Relaxed crystal structures

In2P2O7 (P21/c), relaxed in r2SCAN+rVV10:
{"group": "P2_1/c", "cell": {"a": 7.455, "b": 10.42, "c": 8.461, "beta": 105.85}, "sites": [["In", "4e", 0.1696, 0.1828, 0.0605], ["In", "4e", 0.2369, 0.5988, 0.2601], ["P", "4e", 0.136, 0.5962, 0.827], ["P", "4e", 0.4424, 0.6398, 0.6901], ["O", "4e", 0.0178, 0.0082, 0.2202], ["O", "4e", 0.0747, 0.7282, 0.7515], ["O", "4e", 0.1359, 0.5897, 0.0033], ["O", "4e", 0.3161, 0.6073, 0.5222], ["O", "4e", 0.3465, 0.5725, 0.8193], ["O", "4e", 0.3632, 0.0831, 0.7719], ["O", "4e", 0.4587, 0.7173, 0.2302]]}

InPCl8 (I-4), relaxed in r2SCAN+rVV10:
{"group": "I-4", "cell": {"a": 9.009, "c": 7.349}, "sites": [["In", "2a", 0, 0, 0], ["P", "2c", 0, 0.5, 0.25], ["Cl", "8g", 0.2099, 0.0603, 0.18], ["Cl", "8g", 0.1718, 0.462, 0.0966]]}

In2(PCl3)(PF6)2 (R3), relaxed in r2SCAN+rVV10:
{"group": "R3", "cell": {"a": 6.666, "c": 30.69}, "sites": [["In", "3a", 0, 0, 0.129], ["In", "3a", 0, 0, 0.6777], ["P", "3a", 0, 0, 0.0123], ["P", "3a", 0, 0, 0.7962], ["P", "3a", 0, 0, 0.5318], ["Cl", "9b", 0.31, 0.1055, 0.5634], ["F", "9b", 0.2091, 0.0238, 0.9825], ["F", "9b", 0.1852, 0.2089, 0.0434], ["F", "9b", 0.1884, 0.2067, 0.8263], ["F", "9b", 0.2069, 0.0189, 0.7655]]}

In3Sn(PF6)3Cl2 (P1), relaxed in r2SCAN+rVV10:
{"group": "P1", "cell": {"a": 7.601, "b": 8.015, "c": 7.535, "alpha": 86.95, "beta": 77, "gamma": 88.44}, "sites": [["In", "1a", 0, 0.5, 0.98], ["In", "1a", 0.8825, 0.175, 0.6458], ["In", "1a", 0.4379, 0.6803, 0.517], ["Sn", "1a", 0.2425, 0.0182, 0.1029], ["Cl", "1a", -0.0424, 0.174, 0.2433], ["Cl", "1a", 0.0721, 0.8628, 0.9242], ["P", "1a", 0.5028, 0.5187, 0.0402], ["P", "1a", 0.3916, 0.1819, 0.5781], ["P", "1a", -0.07, 0.6942, 0.4611], ["F", "1a", 0.661, 0.649, 0.9539], ["F", "1a", 0.3415, 0.3915, 0.1243], ["F", "1a", 0.6226, 0.3686, -0.0606], ["F", "1a", 0.3817, 0.6708, 1.1435], ["F", "1a", 0.4127, 0.558, 0.8652], ["F", "1a", 0.5898, 0.484, 0.2166], ["F", "1a", 0.2811, 0.2094, 0.791], ["F", "1a", 0.8122, 0.7592, 0.3189], ["F", "1a", 0.2384, 1.0512, 0.5577], ["F", "1a", 0.5409, 0.3128, 0.6013], ["F", "1a", 0.5039, 1.031, 0.6559], ["F", "1a", 0.4967, 0.1512, 0.3746], ["F", "1a", 0.0926, 0.8238, 0.3652], ["F", "1a", 0.7744, 0.5651, 0.5589], ["F", "1a", 0.84, 0.8366, 0.5974], ["F", "1a", 0.2729, 0.3334, 0.5138], ["F", "1a", 1.0518, 0.6295, 0.6023], ["F", "1a", 0.0245, 0.554, 0.3238]]}

In2Sb(PF6)2Cl3 (P1), relaxed in r2SCAN+rVV10:
{"group": "P1", "cell": {"a": 6.969, "b": 6.838, "c": 10.247, "alpha": 90.9, "beta": 72.83, "gamma": 121.13}, "sites": [["In", "1a", 0.772, 0.871, 0.387], ["In", "1a", 0.7674, 0.4136, -0.0231], ["P", "1a", 1.1175, 1.0733, 0.0196], ["P", "1a", 0.4483, 0.1977, 0.3763], ["Sb", "1a", 1.044, 0.5132, 0.5594], ["Cl", "1a", 0.2666, 0.5891, 0.7085], ["Cl", "1a", 0.8478, 0.7001, 0.6674], ["Cl", "1a", 0.731, 0.1459, 0.6913], ["F", "1a", 0.309, 0.0356, 1.0558], ["F", "1a", 0.3293, 0.3203, 0.928], ["F", "1a", 1.1318, 0.9427, 0.8901], ["F", "1a", 0.0933, 0.1956, 0.1564], ["F", "1a", 0.921, 1.1055, -0.0119], ["F", "1a", 0.902, 0.8222, 0.1197], ["F", "1a", 0.678, 0.4007, 0.4122], ["F", "1a", 0.2747, 0.2465, 0.4952], ["F", "1a", 0.4184, 1.0109, 0.488], ["F", "1a", 0.6215, 0.1477, 0.2571], ["F", "1a", 0.4798, 0.3848, 0.2653], ["F", "1a", 0.2197, -0.009, 0.342]]}

In4Ge(PF6)4Cl2 (C2), relaxed in r2SCAN+rVV10:
{"group": "I2", "cell": {"a": 11.595, "b": 7.735, "c": 13.112, "beta": 92.74}, "sites": [["Ge", "2a", 0, 0.3332, 0], ["Cl", "4c", -0.0045, 0.1267, 0.1237], ["In", "4c", 0.2783, 0.9821, 0.1171], ["In", "4c", 0.8823, 1.0327, 0.3247], ["P", "4c", 0.2762, 0.4801, 0.1006], ["P", "4c", 0.8855, 0.5292, 0.337], ["F", "4c", 0.3039, 0.3313, 0.1851], ["F", "4c", 0.2466, 0.6245, 0.0147], ["F", "4c", 0.3392, 0.6221, 0.1739], ["F", "4c", 0.2129, 0.3325, 0.0258], ["F", "4c", 0.1551, 0.5174, 0.1515], ["F", "4c", 0.3962, 0.4388, 1.049], ["F", "4c", 0.7824, 0.3965, 0.3622], ["F", "4c", 0.9885, 0.6603, 0.3135], ["F", "4c", 0.8919, 0.5906, 0.455], ["F", "4c", 0.8767, 0.4685, 0.2196], ["F", "4c", 0.7906, 0.6798, 0.3109], ["F", "4c", -0.0202, 0.3778, 0.3642]]}

In4Sn(PF6)4Cl2 (C2), relaxed in r2SCAN+rVV10:
{"group": "I2", "cell": {"a": 11.682, "b": 7.717, "c": 13.129, "beta": 90.67}, "sites": [["Sn", "2a", 0, 0.3544, 0], ["Cl", "4c", 0.0003, 0.113, 0.1272], ["In", "4c", 0.2757, 0.982, 0.112], ["In", "4c", 0.8855, 1.0375, 0.3209], ["P", "4c", 0.2776, 0.4788, 0.103], ["P", "4c", 0.8873, 0.5341, 0.3289], ["F", "4c", 0.3035, 0.3281, 0.1857], ["F", "4c", 0.2479, 0.6245, 0.0187], ["F", "4c", 0.3362, 0.6211, 0.1763], ["F", "4c", 0.2167, 0.3314, 0.0276], ["F", "4c", 0.1552, 0.512, 0.1554], ["F", "4c", 0.3974, 0.4405, 1.0497], ["F", "4c", 0.7899, 0.3947, 0.3606], ["F", "4c", 0.9841, 0.6717, 0.2984], ["F", "4c", 0.8971, 0.5958, 0.4463], ["F", "4c", 0.8757, 0.4716, 0.2118], ["F", "4c", 0.7881, 0.6781, 0.3086], ["F", "4c", -0.0145, 0.3879, 0.3498]]}

In4Ge(PF6)4BrF (P1), relaxed in r2SCAN:
{"group": "P1", "cell": {"a": 9.489, "b": 7.818, "c": 9.76, "alpha": 67.52, "beta": 77.06, "gamma": 64.11}, "sites": [["Ge", "1a", 0.9858, 0.3345, 0.9894], ["Br", "1a", 0.076, 0.9644, 0.0801], ["In", "1a", 0.3974, 0.8716, 0.8194], ["In", "1a", 0.6049, 0.083, 0.1844], ["In", "1a", 0.2088, 0.7018, 0.4154], ["In", "1a", 0.7957, 0.3528, 0.6095], ["P", "1a", 0.3773, 0.3782, 0.825], ["P", "1a", 0.6162, 0.5804, 0.1761], ["P", "1a", 0.2225, 0.1674, 0.4381], ["P", "1a", 0.7877, 0.8697, 0.5534], ["F", "1a", 0.8812, 0.3482, 0.8505], ["F", "1a", 0.4893, 0.1414, 0.8842], ["F", "1a", 0.4892, 0.536, 0.1232], ["F", "1a", 0.2646, 0.6126, 0.7655], ["F", "1a", 0.7452, 0.6201, 0.2271], ["F", "1a", 0.5186, 0.4359, 0.8367], ["F", "1a", 0.4833, 0.796, 0.1824], ["F", "1a", 0.2362, 0.317, 0.8131], ["F", "1a", 0.7501, 0.3596, 0.1672], ["F", "1a", 0.3155, 0.3715, 0.9933], ["F", "1a", 0.6641, 0.6821, 0.004], ["F", "1a", 0.4398, 0.3823, 0.6569], ["F", "1a", 0.5704, 0.474, 0.3461], ["F", "1a", 0.1229, 0.0572, 0.5716], ["F", "1a", 0.8216, 0.7718, 0.4231], ["F", "1a", 0.3233, 0.277, 0.3062], ["F", "1a", 0.752, 0.9635, 0.6834], ["F", "1a", 0.2883, 0.2059, 0.5577], ["F", "1a", 0.633, 0.0497, 0.4741], ["F", "1a", 0.1575, 0.1277, 0.3188], ["F", "1a", 0.9423, 0.6859, 0.6307], ["F", "1a", 0.0756, 0.3813, 0.4177], ["F", "1a", 0.8925, 0.9976, 0.4568], ["F", "1a", 0.3702, -0.0478, 0.4586], ["F", "1a", 0.6824, 0.7376, 0.649]]}

In3Ge(PF6)3ClF (P1), relaxed in r2SCAN:
{"group": "P1", "cell": {"a": 7.836, "b": 8.052, "c": 7.449, "alpha": 79.95, "beta": 89.01, "gamma": 79.44}, "sites": [["In", "1a", 0, 0.49, 0.985], ["In", "1a", 0.8252, 0.1178, 0.5503], ["In", "1a", 0.4699, 0.5923, 0.5226], ["Ge", "1a", 0.1929, -0.0324, 0.0682], ["Cl", "1a", -0.0464, 0.9256, 0.9215], ["P", "1a", 0.5468, 0.4098, 0.0058], ["P", "1a", 0.3643, 0.0588, 0.6271], ["P", "1a", 0.9648, 0.6569, 0.4534], ["F", "1a", 1.0865, 0.1706, 0.1197], ["F", "1a", 0.6048, 0.5923, 0.9301], ["F", "1a", 0.4898, 0.2303, 0.0757], ["F", "1a", 0.6698, 0.3285, 0.8524], ["F", "1a", 0.4235, 0.4969, 0.152], ["F", "1a", 0.3847, 0.4632, 0.8572], ["F", "1a", 0.7089, 0.361, 0.1498], ["F", "1a", 0.2553, 0.1302, 0.8021], ["F", "1a", 0.8178, 0.6743, 0.301], ["F", "1a", 0.3303, -0.1315, 0.7103], ["F", "1a", 0.3937, 0.251, 0.552], ["F", "1a", 0.5399, 0.0214, 0.7471], ["F", "1a", 0.4677, -0.0108, 0.4596], ["F", "1a", 0.0065, 0.8455, 0.3637], ["F", "1a", 0.9254, 0.4717, 0.5472], ["F", "1a", 0.8239, 0.7489, 0.5835], ["F", "1a", 0.1839, 0.0978, 0.5145], ["F", "1a", 0.1156, 0.64, 0.6062], ["F", "1a", 0.109, 0.5688, 0.3242]]}

KIn4(PF6)4I (I4), relaxed in r2SCAN+rVV10:
{"group": "I4", "cell": {"a": 11.963, "c": 7.537}, "sites": [["K", "2a", 0, 0, 0], ["In", "8c", 0.0876, 0.2777, 0.5075], ["P", "8c", 0.0897, 0.2884, 0.0074], ["I", "2a", 0, 0, 0.5132], ["F", "8c", 0.0091, 0.2111, 0.1296], ["F", "8c", 0.0097, 0.6957, 0.8645], ["F", "8c", 0.0484, 0.3974, 0.1126], ["F", "8c", 0.1309, 0.1782, 0.9011], ["F", "8c", 0.1357, 0.672, 0.386], ["F", "8c", 0.1901, 0.2713, 0.1496]]}

KIn4(PF6)4Br (I4), relaxed in r2SCAN:
{"group": "I4", "cell": {"a": 12.073, "c": 7.597}, "sites": [["K", "2a", 0, 0, 0], ["In", "8c", 0.0822, 0.2654, 0.522], ["P", "8c", 0.0879, 0.2875, 0.0237], ["Br", "2a", 0, 0, 0.5357], ["F", "8c", 0.011, 0.2077, 0.1452], ["F", "8c", 0.0132, 0.6947, 0.8879], ["F", "8c", 0.0491, 0.3932, 0.135], ["F", "8c", 0.1269, 0.1802, 0.9107], ["F", "8c", 0.1351, 0.6673, 0.4027], ["F", "8c", 0.1903, 0.2679, 0.1587]]}
